Relaxed crystal structures

CaV4O6 (C2/c), relaxed in r2SCAN+U:
{"group": "C2/c", "cell": {"a": 3.085, "b": 9.795, "c": 15.117, "beta": 91.56}, "sites": [["Ca", "4e", 0, 0.1544, 0.25], ["V", "8f", 0.0106, 0.3609, 0.9584], ["V", "8f", 0.0139, 0.0967, 0.8679], ["O", "4a", 0, 0, 0], ["O", "4e", 0, 0.83, 0.25], ["O", "8f", 0.0063, 0.2722, 0.4117], ["O", "8f", 0.0209, 0.4674, 0.8429]]}

AgFeV2O7 (P-1), relaxed in r2SCAN:
{"group": "P-1", "cell": {"a": 5.602, "b": 7.441, "c": 7.643, "alpha": 64.85, "beta": 89.47, "gamma": 78.94}, "sites": [["Ag", "2i", 0.1679, 0.336, 0.4585], ["Fe", "2i", 0.178, 0.3162, 0.9769], ["V", "2i", 0.2963, 0.7815, 0.2467], ["V", "2i", 0.3052, 0.776, 0.7131], ["O", "2i", 0.0777, 0.6548, 0.2266], ["O", "2i", 0.1017, 0.6345, 0.8617], ["O", "2i", 0.2091, 0.0154, 0.6611], ["O", "2i", 0.2229, 0.0248, 0.0893], ["O", "2i", 0.3206, 0.7509, 0.4895], ["O", "2i", 0.4101, 0.301, 0.175], ["O", "2i", 0.4298, 0.3292, 0.7952]]}
